Relaxed structures from a DFT study of MoO2I adsorbed on Si-terminated Mo3Si(110)

They can include metastable forms and reference structures, such as a clean host or a free molecule. Learned potentials proposed many of the starting structures, and made any amorphous part.

A slab (IMo49O2Si24), relaxed in rev-vdW-DF2 with the first 32 atoms held:
76
Lattice="11.9807 0 0 -3.9936 11.2955 0 0 0 22.5" pbc="T T F"
Si 5.99 0 6
Si 9.984 1.412 6
Si 1.997 2.824 6
Si 5.99 4.236 6
Si -1.997 5.648 6
Si 1.997 7.06 6
Si 5.99 8.472 6
Si -1.997 9.884 6
Mo 0.499 0.706 6.865
Mo 3.494 0.706 6.865
Mo -0.499 3.53 6.865
Mo 8.486 3.53 6.865
Mo 4.493 6.354 6.865
Mo 7.488 6.354 6.865
Mo 0.499 9.178 6.865
Mo 3.494 9.178 6.865
Mo 7.987 0.706 7.729
Mo 5.99 2.118 7.729
Mo 3.994 3.53 7.729
Mo 1.997 4.942 7.729
Mo 0 6.354 7.729
Mo -1.997 7.766 7.729
Mo 7.987 9.178 7.729
Mo 5.99 10.589 7.729
Mo 1.498 2.118 8.594
Mo 10.483 2.118 8.594
Mo 6.489 4.942 8.594
Mo 9.485 4.942 8.594
Mo 2.496 7.766 8.594
Mo 5.491 7.766 8.594
Mo -1.498 10.589 8.594
Mo 1.498 10.589 8.594
Si 0.008 0.012 9.44
Si 3.986 1.408 9.432
Si -0.008 4.222 9.438
Si 4.009 5.658 9.444
Si 7.984 7.076 9.435
Si 0.002 8.483 9.436
Si 3.992 9.87 9.443
Si 8.003 2.826 9.454
Mo 9.412 0.644 10.329
Mo 6.543 0.766 10.301
Mo 2.559 3.618 10.312
Mo 1.452 6.264 10.309
Mo -1.449 6.438 10.32
Mo -2.566 9.101 10.327
Mo 6.557 9.258 10.323
Mo 5.468 3.447 10.353
Mo 7.993 4.981 11.076
Mo 1.995 0.698 11.159
Mo 0.01 2.122 11.157
Mo 9.994 3.549 11.158
Mo 5.995 6.361 11.16
Mo 3.991 7.763 11.168
Mo 1.994 9.177 11.158
Mo -0.012 10.579 11.157
Mo 4.411 2.005 12.038
Mo 0.491 4.885 12.095
Mo 3.541 4.99 12.135
Mo -0.435 7.861 12.06
Mo 4.427 10.548 12.106
Mo 7.533 10.682 12.109
Mo 7.549 2.239 12.153
Mo 8.371 7.645 12.176
Si 6.021 0.075 12.691
Si 9.934 1.377 12.7
Si 2.043 2.884 12.689
Si -1.877 5.762 12.713
Si 1.955 7 12.688
Si 6.009 8.571 12.688
Si -2.07 9.795 12.699
Si 5.898 4.251 12.754
O 6.972 3.479 13.863
Mo 8.968 3.921 13.884
O 10.044 3.222 14.995
I 8.136 6.476 14.964

A slab (IMo49O2Si24), relaxed in rev-vdW-DF2 with the first 32 atoms held:
76
Lattice="11.9807 0 0 -3.9936 11.2955 0 0 0 22.5" pbc="T T F"
Si 5.99 0 6
Si 9.984 1.412 6
Si 1.997 2.824 6
Si 5.99 4.236 6
Si -1.997 5.648 6
Si 1.997 7.06 6
Si 5.99 8.472 6
Si -1.997 9.884 6
Mo 0.499 0.706 6.865
Mo 3.494 0.706 6.865
Mo -0.499 3.53 6.865
Mo 8.486 3.53 6.865
Mo 4.493 6.354 6.865
Mo 7.488 6.354 6.865
Mo 0.499 9.178 6.865
Mo 3.494 9.178 6.865
Mo 7.987 0.706 7.729
Mo 5.99 2.118 7.729
Mo 3.994 3.53 7.729
Mo 1.997 4.942 7.729
Mo 0 6.354 7.729
Mo -1.997 7.766 7.729
Mo 7.987 9.178 7.729
Mo 5.99 10.589 7.729
Mo 1.498 2.118 8.594
Mo 10.483 2.118 8.594
Mo 6.489 4.942 8.594
Mo 9.485 4.942 8.594
Mo 2.496 7.766 8.594
Mo 5.491 7.766 8.594
Mo -1.498 10.589 8.594
Mo 1.498 10.589 8.594
Si 0.012 0.008 9.438
Si 3.982 1.407 9.43
Si 7.996 2.832 9.446
Si -0.001 4.229 9.428
Si 4.009 5.662 9.446
Si 7.982 7.068 9.443
Si 0.003 8.483 9.438
Si 4.002 9.875 9.451
Mo 6.539 0.753 10.276
Mo 2.555 3.622 10.311
Mo 1.45 6.268 10.314
Mo -1.447 6.434 10.323
Mo -2.567 9.095 10.335
Mo 6.556 9.262 10.326
Mo 9.425 0.665 10.355
Mo 5.457 3.452 10.351
Mo 0.007 2.122 11.147
Mo 10.016 3.531 11.114
Mo 8.001 4.976 11.106
Mo 1.994 0.693 11.159
Mo 6 6.366 11.171
Mo 3.994 7.77 11.171
Mo 2 9.18 11.164
Mo -0.009 10.578 11.157
Mo 4.401 2.002 12.029
Mo 7.523 2.253 12.081
Mo 0.49 4.88 12.097
Mo 3.538 4.988 12.139
Mo -0.434 7.856 12.069
Mo 4.457 10.605 12.126
Mo 7.529 10.695 12.102
Mo 8.386 7.652 12.188
Si 6.035 0.096 12.691
Si 2.038 2.882 12.688
Si -1.882 5.734 12.705
Si 1.957 7 12.691
Si 6.013 8.583 12.694
Si -2.067 9.799 12.703
Si 5.889 4.238 12.761
Si 9.988 1.433 12.864
Mo 8.96 3.799 13.71
O 6.964 3.46 13.859
O 10.049 2.396 14.323
I 8.21 6.333 14.981

A slab (IMo49O2Si24), relaxed in rev-vdW-DF2 with the first 32 atoms held:
76
Lattice="11.9807 0 0 -3.9936 11.2955 0 0 0 22.5" pbc="T T F"
Si 5.99 0 6
Si 9.984 1.412 6
Si 1.997 2.824 6
Si 5.99 4.236 6
Si -1.997 5.648 6
Si 1.997 7.06 6
Si 5.99 8.472 6
Si -1.997 9.884 6
Mo 0.499 0.706 6.865
Mo 3.494 0.706 6.865
Mo -0.499 3.53 6.865
Mo 8.486 3.53 6.865
Mo 4.493 6.354 6.865
Mo 7.488 6.354 6.865
Mo 0.499 9.178 6.865
Mo 3.494 9.178 6.865
Mo 7.987 0.706 7.729
Mo 5.99 2.118 7.729
Mo 3.994 3.53 7.729
Mo 1.997 4.942 7.729
Mo 0 6.354 7.729
Mo -1.997 7.766 7.729
Mo 7.987 9.178 7.729
Mo 5.99 10.589 7.729
Mo 1.498 2.118 8.594
Mo 10.483 2.118 8.594
Mo 6.489 4.942 8.594
Mo 9.485 4.942 8.594
Mo 2.496 7.766 8.594
Mo 5.491 7.766 8.594
Mo -1.498 10.589 8.594
Mo 1.498 10.589 8.594
Si 0.013 0.005 9.425
Si 3.987 1.398 9.448
Si 7.978 2.832 9.429
Si 0 4.229 9.428
Si 3.997 5.648 9.438
Si 7.975 7.053 9.438
Si 0.006 8.482 9.435
Si 3.985 9.868 9.485
Mo 9.438 0.641 10.301
Mo 5.41 3.455 10.317
Mo 2.567 3.614 10.328
Mo 1.455 6.264 10.326
Mo -1.448 6.44 10.306
Mo -2.555 9.09 10.309
Mo 6.567 0.745 10.356
Mo 6.511 9.267 10.357
Mo 0.011 2.135 11.147
Mo 9.988 3.534 11.142
Mo 5.99 6.331 11.146
Mo 1.965 9.146 11.14
Mo 1.999 0.723 11.164
Mo 7.997 4.946 11.158
Mo 3.989 7.736 11.151
Mo -0.017 10.58 11.164
Mo 7.584 2.215 12.035
Mo 7.578 10.739 12.025
Mo 4.455 2.052 12.127
Mo 0.413 4.818 12.057
Mo 8.45 7.708 12.122
Mo -0.509 7.832 12.109
Mo 3.595 5.049 12.195
Mo 4.451 10.506 12.234
Si 5.93 0.07 12.742
Si 9.953 1.362 12.701
Si 2.064 2.912 12.703
Si 5.97 4.147 12.686
Si -1.953 5.706 12.683
Si 1.782 6.901 12.73
Si 6.125 8.419 12.733
Si -2.059 9.827 12.696
Mo 3.222 8.595 13.617
O 5.189 9.228 13.882
O 2.952 10.595 13.885
I 3.908 6.179 14.958

A slab (IMo49O2Si24), relaxed in rev-vdW-DF2 with the first 32 atoms held:
76
Lattice="11.9807 0 0 -3.9936 11.2955 0 0 0 22.5" pbc="T T F"
Si 5.99 0 6
Si 9.984 1.412 6
Si 1.997 2.824 6
Si 5.99 4.236 6
Si -1.997 5.648 6
Si 1.997 7.06 6
Si 5.99 8.472 6
Si -1.997 9.884 6
Mo 0.499 0.706 6.865
Mo 3.494 0.706 6.865
Mo -0.499 3.53 6.865
Mo 8.486 3.53 6.865
Mo 4.493 6.354 6.865
Mo 7.488 6.354 6.865
Mo 0.499 9.178 6.865
Mo 3.494 9.178 6.865
Mo 7.987 0.706 7.729
Mo 5.99 2.118 7.729
Mo 3.994 3.53 7.729
Mo 1.997 4.942 7.729
Mo 0 6.354 7.729
Mo -1.997 7.766 7.729
Mo 7.987 9.178 7.729
Mo 5.99 10.589 7.729
Mo 1.498 2.118 8.594
Mo 10.483 2.118 8.594
Mo 6.489 4.942 8.594
Mo 9.485 4.942 8.594
Mo 2.496 7.766 8.594
Mo 5.491 7.766 8.594
Mo -1.498 10.589 8.594
Mo 1.498 10.589 8.594
Si 11.975 0.007 9.441
Si 4.008 1.406 9.44
Si 7.997 2.841 9.447
Si -0.012 4.232 9.445
Si 3.998 5.67 9.436
Si 7.984 7.049 9.439
Si 0.009 8.484 9.431
Si 3.989 9.884 9.45
Mo 9.411 0.628 10.334
Mo 6.574 0.784 10.32
Mo 2.528 3.591 10.274
Mo 1.471 6.287 10.347
Mo -1.436 6.433 10.305
Mo -2.548 9.097 10.308
Mo 6.513 9.267 10.341
Mo 5.433 3.482 10.358
Mo 6.01 6.384 11.095
Mo 1.995 9.192 11.147
Mo 1.999 0.708 11.151
Mo -0.004 2.118 11.162
Mo 9.978 3.524 11.167
Mo 7.987 4.961 11.18
Mo 3.976 7.783 11.15
Mo -0.004 10.593 11.151
Mo 3.57 5.007 12.045
Mo 4.443 2.041 12.066
Mo 7.518 2.2 12.124
Mo 0.471 4.877 12.086
Mo 8.488 7.707 12.095
Mo -0.445 7.835 12.078
Mo 7.561 10.688 12.062
Mo 4.417 10.467 12.226
Si 6.028 0.073 12.689
Si 9.921 1.34 12.702
Si 2.062 2.905 12.684
Si -1.926 5.71 12.686
Si -2.032 9.826 12.681
Si 5.978 4.205 12.788
Si 6.166 8.54 12.761
Si 1.884 6.997 12.853
Mo 4.388 7.091 13.682
O 4.996 5.215 13.85
O 2.567 7.35 14.346
I 4.433 9.746 15.069

A slab (IMo49O2Si24, net moment 0.4 μB), relaxed in rev-vdW-DF2 with the first 32 atoms held:
76
Lattice="11.9807 0 0 -3.9936 11.2955 0 0 0 22.5" pbc="T T F"
Si 5.99 0 6
Si 9.984 1.412 6
Si 1.997 2.824 6
Si 5.99 4.236 6
Si -1.997 5.648 6
Si 1.997 7.06 6
Si 5.99 8.472 6
Si -1.997 9.884 6
Mo 0.499 0.706 6.865
Mo 3.494 0.706 6.865
Mo -0.499 3.53 6.865
Mo 8.486 3.53 6.865
Mo 4.493 6.354 6.865
Mo 7.488 6.354 6.865
Mo 0.499 9.178 6.865
Mo 3.494 9.178 6.865
Mo 7.987 0.706 7.729
Mo 5.99 2.118 7.729
Mo 3.994 3.53 7.729
Mo 1.997 4.942 7.729
Mo 0 6.354 7.729
Mo -1.997 7.766 7.729
Mo 7.987 9.178 7.729
Mo 5.99 10.589 7.729
Mo 1.498 2.118 8.594
Mo 10.483 2.118 8.594
Mo 6.489 4.942 8.594
Mo 9.485 4.942 8.594
Mo 2.496 7.766 8.594
Mo 5.491 7.766 8.594
Mo -1.498 10.589 8.594
Mo 1.498 10.589 8.594
Si 3.985 1.4 9.437
Si 7.997 2.835 9.45
Si -0.005 4.225 9.423
Si 4.008 5.648 9.424
Si 0.005 8.484 9.435
Si 3.997 9.881 9.434
Si 7.982 11.291 9.443
Si 7.962 7.053 9.451
Mo 9.442 0.638 10.336
Mo 6.558 0.778 10.314
Mo 5.437 3.444 10.323
Mo 2.559 3.614 10.319
Mo 1.428 6.262 10.312
Mo -1.443 6.44 10.313
Mo -2.571 9.103 10.31
Mo 6.534 9.273 10.374
Mo 0.02 2.14 11.147
Mo 10.002 3.556 11.139
Mo 3.965 7.721 11.104
Mo 1.99 9.159 11.148
Mo 2 0.707 11.155
Mo 7.984 4.939 11.171
Mo 5.975 6.337 11.182
Mo 0.002 10.59 11.157
Mo 4.45 2.04 12.106
Mo 7.539 2.16 12.114
Mo 0.462 4.885 12.105
Mo 3.543 4.998 12.111
Mo 8.43 7.688 12.104
Mo -0.455 7.809 12.111
Mo 4.369 10.462 12.102
Mo 7.63 10.775 12.182
Si 6.021 0.049 12.697
Si 9.981 1.476 12.701
Si 2.049 2.884 12.692
Si 5.955 4.144 12.702
Si -1.955 5.713 12.69
Si 1.963 6.996 12.684
Si 6.043 8.459 12.732
Si -2.012 9.79 12.666
O 5.095 9.367 13.852
Mo 9.152 -0.001 14.498
I 7.785 10.913 15.123
O 8.069 0.729 15.579
